Relaxed point defects in Ag2LiSbSeS3 (Cm)

Each is one defect in a periodic cell, named by the atoms that it adds and removes. Nearby atoms may have rearranged, and its site needn't be the most stable one. Unless it was free, the lattice is the bulk crystal's, which may come from another functional.

One S vacancy (Ag12Li6S17Sb6Se6, charge +2), loosely relaxed in r2SCAN+rVV10:
47
Lattice="8.1269 -4.0447 -5.8314 -8.179 4.0447 -5.7842 8.1529 8.0893 -0.0236" pbc="T T T"
S 1.985 2.111 -10.25
S 5.95 6.151 -10.197
Li 1.56 -0.032 -9.179
Li 6.15 3.997 -9
Sb 1.916 4.045 -8.852
Sb 5.911 8.078 -8.796
Sb 5.742 0.015 -8.706
Se 4.015 3.989 -7.475
S 8.099 4.001 -7.495
S -0.042 4.07 -7.504
Se 12.164 4.122 -7.471
S 3.945 8.101 -7.464
Se 7.934 0.009 -7.415
Se 7.972 8.052 -7.387
Se -4.226 4.043 -7.309
Se -0.171 8.122 -7.309
Ag 12.135 1.946 -5.925
Ag -0.101 2.169 -5.912
Ag 7.92 5.88 -5.873
Ag 3.961 6.137 -5.883
Ag 8.066 -2.056 -5.832
Ag 8.051 2.074 -5.836
Ag 0.013 5.939 -5.833
Ag -4.015 6.207 -5.764
Ag 4.129 9.99 -5.771
Ag -0.115 10.287 -5.766
Ag 3.861 2.436 -5.478
Ag 11.986 5.673 -5.465
S 1.991 9.965 -4.459
S 6.025 -2.1 -4.382
S 10.113 1.959 -4.418
S 6.029 2.114 -4.37
S -2.018 2.155 -4.354
S -1.995 5.933 -4.39
S 5.949 5.989 -4.369
S 9.908 6.147 -4.357
S 1.803 1.927 -4.334
S 1.978 6.103 -4.343
Li 6.163 8.137 -3.158
Li 6.051 0 -3.063
Li 10.088 4.036 -3.07
Li 1.929 4.016 -3.023
Sb 5.978 4.059 -2.961
Sb 1.931 8.08 -2.991
Sb 1.889 -0.016 -2.917
S 3.988 4.027 -1.662
S 8.072 8.118 -1.631

One S vacancy (Ag12Li6S17Sb6Se6), loosely relaxed in r2SCAN+rVV10:
47
Lattice="8.1269 -4.0447 -5.8314 -8.179 4.0447 -5.7842 8.1529 8.0893 -0.0236" pbc="T T T"
S 1.962 2.106 -10.242
S 5.972 6.142 -10.181
Li 1.588 0.009 -9.102
Li 6.163 3.963 -8.991
Sb 1.943 4.038 -8.861
Sb 5.937 8.077 -8.809
Sb 5.612 0.025 -8.602
S -0.029 4.111 -7.553
Se 7.904 0.006 -7.477
Se 4.033 3.927 -7.465
S 8.137 3.999 -7.502
Se 12.191 4.16 -7.459
S 3.962 8.089 -7.497
Se -4.198 4.038 -7.345
Se -0.173 8.015 -7.256
Se 7.961 8.153 -7.345
Ag 12.153 1.952 -5.969
Ag 7.879 5.921 -5.954
Ag 8.055 -2.028 -5.904
Ag 8.118 2.02 -5.891
Ag -0.293 2.331 -5.882
Ag 4.027 6.11 -5.945
Ag -4.024 6.215 -5.8
Ag 4.116 9.964 -5.81
Ag -0.093 10.223 -5.795
Ag -0.02 5.793 -5.704
Ag 11.964 5.699 -5.452
Ag 3.869 2.378 -5.443
S 6.04 -2.112 -4.388
S 1.76 1.878 -4.39
S 10.161 1.963 -4.4
S 6.088 2.148 -4.389
S 9.87 6.142 -4.352
S 1.995 10.028 -4.394
S -2.124 2.169 -4.26
S -2.08 5.904 -4.322
S 5.985 6.001 -4.332
S 2.052 6.148 -4.348
Li 6.074 0.022 -3.104
Li 1.892 4.011 -3.066
Li 10.068 4.038 -3.05
Li 6.19 8.159 -3.138
Sb 6.006 4.063 -2.955
Sb 1.965 8.1 -3.001
Sb 1.908 -0.01 -2.945
S 3.986 4.03 -1.709
S 8.113 8.088 -1.621

One S vacancy (Ag12Li6S17Sb6Se6, charge +1, atomic moments summing to 0.8 μB), loosely relaxed in r2SCAN+rVV10:
47
Lattice="8.1269 -4.0447 -5.8314 -8.179 4.0447 -5.7842 8.1529 8.0893 -0.0236" pbc="T T T"
S 1.976 2.119 -10.256
S 5.948 6.145 -10.192
Li 1.556 -0.022 -9.195
Li 6.155 3.985 -8.999
Sb 1.922 4.043 -8.854
Sb 5.921 8.073 -8.8
Sb 5.677 0.014 -8.671
Se 4.022 3.968 -7.474
S 8.107 4 -7.5
S -0.038 4.074 -7.516
Se 12.172 4.138 -7.47
S 3.952 8.091 -7.476
Se 7.922 0.01 -7.443
Se 7.983 8.063 -7.391
Se -4.216 4.041 -7.308
Se -0.164 8.106 -7.3
Ag 8.056 -2.051 -5.861
Ag 12.126 1.956 -5.939
Ag 8.059 2.061 -5.857
Ag -0.136 2.187 -5.915
Ag 7.904 5.885 -5.892
Ag 3.967 6.124 -5.905
Ag 0.01 5.91 -5.817
Ag -4.009 6.211 -5.771
Ag 4.137 9.974 -5.785
Ag -0.115 10.281 -5.768
Ag 3.861 2.436 -5.452
Ag 11.985 5.672 -5.447
S 6.035 -2.104 -4.374
S 10.116 1.962 -4.406
S 6.045 2.124 -4.363
S -2.008 5.923 -4.365
S 5.952 5.994 -4.356
S 9.899 6.152 -4.355
S 1.997 9.974 -4.449
S 1.793 1.925 -4.331
S -2.037 2.157 -4.328
S 1.996 6.112 -4.335
Li 6.169 8.143 -3.154
Li 6.055 0.006 -3.066
Li 10.086 4.043 -3.067
Li 1.921 4.019 -3.018
Sb 5.987 4.064 -2.957
Sb 1.94 8.083 -2.995
Sb 1.9 -0.011 -2.923
S 3.992 4.033 -1.672
S 8.083 8.109 -1.633
